Relaxed point defects in La2YSi2 (P4/mbm)

Each is one defect in a periodic cell, named by the atoms that it adds and removes. Nearby atoms may have rearranged, and its site needn't be the most stable one. Unless it was free, the lattice is the bulk crystal's, which may come from another functional.

One interstitial N atom (La24NSi24Y12), relaxed in r2SCAN with the lattice free:
61
Lattice="-7.7021 -7.7021 0 -7.7021 7.7021 0 0 0 -13.7049" pbc="T T T"
Y -3.858 -3.854 -13.665
La -9.07 -5.217 -11.426
N -3.858 -3.854 -11.426
La -6.25 -2.564 -11.426
La -2.568 -1.462 -11.426
La -10.197 -1.364 -11.426
La -5.221 1.358 -11.426
La -12.85 1.456 -11.426
La -9.168 2.558 -11.426
La -6.348 5.211 -11.426
Y -3.858 -3.854 -9.187
Si -6.863 -4.74 -9.117
Si -8.567 -2.978 -9.145
Si -12.436 -0.861 -9.145
Si -4.744 -0.849 -9.117
Y -7.709 -0.003 -9.139
Y -0.007 -0.003 -9.139
Si -10.674 0.843 -9.117
Si -2.982 0.855 -9.145
Si -6.851 2.972 -9.145
Y -3.858 3.848 -9.132
Si -8.555 4.734 -9.117
La -9.074 -5.216 -6.856
La -10.198 -1.368 -6.856
La -5.22 1.362 -6.856
La -6.344 5.21 -6.856
La -6.345 -2.486 -6.849
La -2.49 -1.367 -6.849
La -12.928 1.361 -6.849
La -9.073 2.48 -6.849
Si -6.843 -4.726 -4.574
Y -3.858 -3.854 -4.574
Si -8.582 -2.982 -4.574
Si -12.432 -0.876 -4.574
Si -4.73 -0.869 -4.574
Y -7.709 -0.003 -4.574
Y -0.007 -0.003 -4.574
Si -10.689 0.863 -4.574
Si -2.986 0.87 -4.574
Si -6.837 2.976 -4.574
Y -3.858 3.848 -4.574
Si -8.575 4.72 -4.574
La -9.074 -5.216 -2.291
La -6.345 -2.486 -2.298
La -10.198 -1.368 -2.291
La -2.49 -1.367 -2.298
La -12.928 1.361 -2.298
La -5.22 1.362 -2.291
La -9.073 2.48 -2.298
La -6.344 5.21 -2.291
Si -6.863 -4.74 -0.031
Si -8.567 -2.978 -0.002
Si -12.436 -0.861 -0.002
Si -4.744 -0.849 -0.031
Y -7.709 -0.003 -0.008
Y -0.007 -0.003 -0.008
Si -10.674 0.843 -0.031
Si -2.982 0.855 -0.002
Si -6.851 2.972 -0.002
Y -3.858 3.848 -0.015
Si -8.555 4.734 -0.031
